Relaxed structures: I-4 ZnAl2Se4(100) on I41/a BaMoO4(001)

1 cell of ZnAl2Se4(100) on 2 of BaMoO4(001), with [010] along [100]; the film is strained by +3.0% and +0.8% in the plane and −1.9% along its normal. The learned potential PET-MAD placed the film on the substrate, for up to three pairs of terminations. DFT then relaxed up to 6 Å on each side of the interface, with the rest of the substrate held and the rest of the film rigid, and the same atoms of each slab alone.

The interface (14 Al, 12 Ba, 12 Mo, 48 O, 28 Se and 7 Zn atoms), relaxed in r2SCAN+rVV10:
121
Lattice="5.5882 0 0 0 11.1764 0 0 0 53.76" pbc="T T F"
O 4.354 2.029 7.42
O 1.219 3.564 7.42
O 4.354 7.617 7.42
O 1.219 9.152 7.42
Ba 2.793 -0.001 8.356
Mo 5.584 2.792 8.411
Ba 2.793 5.587 8.356
Mo 5.584 8.38 8.411
O 0.779 1.482 9.349
O 0.779 7.07 9.349
O 4.805 4.098 9.358
O 4.805 9.687 9.358
O 3.495 1.492 10.521
O 2.093 4.094 10.521
O 3.495 7.08 10.521
O 2.093 9.682 10.521
Ba 5.588 0.001 11.501
Mo 2.795 2.794 11.504
Ba 5.588 5.589 11.501
Mo 2.795 8.382 11.504
O 1.496 2.102 12.494
O 4.093 3.486 12.494
O 1.496 7.69 12.494
O 4.093 9.074 12.494
O 4.093 0.692 13.665
O 1.496 4.896 13.665
O 4.093 6.28 13.665
O 1.496 10.484 13.665
Mo 2.794 0 14.658
Ba 0 2.794 14.658
Mo 2.794 5.588 14.658
Ba 0 8.382 14.658
O 2.102 1.299 15.65
O 3.486 4.29 15.65
O 2.102 6.887 15.65
O 3.486 9.878 15.65
O 4.896 1.299 16.822
O 0.692 4.29 16.822
O 4.896 6.887 16.822
O 0.692 9.878 16.822
Mo 0 0 17.814
Ba 2.794 2.794 17.814
Mo 0 5.588 17.814
Ba 2.794 8.382 17.814
O 1.299 0.692 18.807
O 4.29 4.896 18.807
O 1.299 6.28 18.807
O 4.29 10.484 18.807
O 4.29 2.102 19.978
O 1.299 3.486 19.978
O 4.29 7.69 19.978
O 1.299 9.074 19.978
Ba 2.796 0.001 20.921
Mo 0.001 2.794 20.971
Ba 2.795 5.59 21.007
Mo 0 8.38 20.971
O 0.737 1.508 21.947
O 4.839 9.659 21.946
O 4.912 4.101 21.964
O 0.666 7.059 21.956
O 1.927 9.642 22.916
O 3.639 1.501 22.973
O 2.076 4.089 23.221
O 3.505 7.079 23.236
Mo 2.87 2.708 24.042
Mo 2.687 8.466 24.026
Ba 0.002 11.157 24.052
Ba 5.579 5.588 24.161
O 1.702 1.818 25.007
O 1.386 7.841 25.026
O 3.815 9.407 24.99
O 4.141 3.354 25.07
Se 4.108 6.956 27.009
Se 1.47 4.156 27.114
Al 2.838 5.606 28.362
Zn 5.316 7.875 28.737
Al 0.306 3.225 28.818
Se 1.374 1.282 29.69
Se 4.147 9.808 29.76
Se 4.146 4.232 29.959
Se 1.482 6.863 29.983
Zn 2.789 2.653 31.234
Al 2.8 8.416 31.208
Al 5.577 11.128 31.172
Se 1.347 4.201 32.528
Se 4.202 6.92 32.488
Se 4.199 1.259 32.649
Se 1.457 9.851 32.584
Al 0.007 2.775 33.906
Al 2.8 5.558 33.909
Zn 0.009 8.343 33.91
Se 1.407 1.312 35.2
Se 4.137 9.811 35.249
Se 4.26 4.22 35.286
Se 1.4 6.896 35.342
Zn 2.803 2.755 36.63
Al 2.801 8.363 36.626
Al 0.006 11.146 36.628
Se 4.201 6.901 37.92
Se 1.343 4.223 37.969
Se 1.466 9.808 38.006
Se 4.194 1.308 38.061
Al 0.007 2.775 39.346
Al 2.8 5.558 39.348
Zn 0.009 8.343 39.35
Se 1.407 1.312 40.639
Se 4.26 4.22 40.726
Se 4.137 9.811 40.688
Se 1.403 6.911 40.776
Zn 2.796 2.721 42.053
Al 2.81 8.382 42.077
Al 0.018 11.132 42.07
Se 1.443 4.262 43.374
Se 4.125 6.864 43.352
Se 4.202 1.289 43.539
Se 1.458 9.812 43.479
Al 5.227 3.24 44.432
Zn 0.362 7.867 44.536
Al 2.764 5.624 45.005
Se 4.151 4.132 46.223
Se 1.469 6.977 46.347

The strained slab of I-4 ZnAl2Se4(100) alone (14 Al, 28 Se and 7 Zn atoms), relaxed in r2SCAN+rVV10:
49
Lattice="5.5882 0 0 0 11.1764 0 0 0 33.6" pbc="T T F"
Se 4.12 6.97 7.093
Se 1.446 4.131 7.211
Al 2.827 5.617 8.437
Zn 5.233 7.859 8.899
Al 0.373 3.234 9
Se 1.394 1.281 9.889
Se 4.134 9.808 9.945
Se 4.157 4.248 10.062
Se 1.469 6.865 10.091
Al 5.572 11.127 11.349
Zn 2.819 2.69 11.381
Al 2.78 8.392 11.358
Se 4.196 6.914 12.648
Se 1.349 4.202 12.69
Se 1.453 9.831 12.745
Se 4.193 1.272 12.81
Al 0.006 2.771 14.067
Al 2.799 5.554 14.069
Zn 0.008 8.34 14.07
Se 1.405 1.309 15.36
Se 4.259 4.216 15.446
Se 4.136 9.808 15.409
Se 1.399 6.893 15.502
Zn 2.802 2.751 16.79
Al 2.8 8.359 16.786
Al 0.005 11.142 16.788
Se 1.342 4.219 18.129
Se 4.2 6.897 18.08
Se 4.193 1.304 18.221
Se 1.465 9.805 18.166
Al 0.006 2.771 19.506
Al 2.799 5.554 19.508
Zn 0.008 8.34 19.51
Se 1.405 1.309 20.799
Se 4.136 9.808 20.849
Se 4.259 4.216 20.886
Se 1.402 6.907 20.936
Zn 2.795 2.717 22.213
Al 2.809 8.379 22.237
Al 0.017 11.129 22.23
Se 1.442 4.259 23.534
Se 4.123 6.861 23.512
Se 1.457 9.809 23.639
Se 4.201 1.286 23.699
Al 5.226 3.236 24.592
Zn 0.361 7.864 24.696
Al 2.763 5.62 25.165
Se 4.15 4.129 26.384
Se 1.468 6.974 26.507
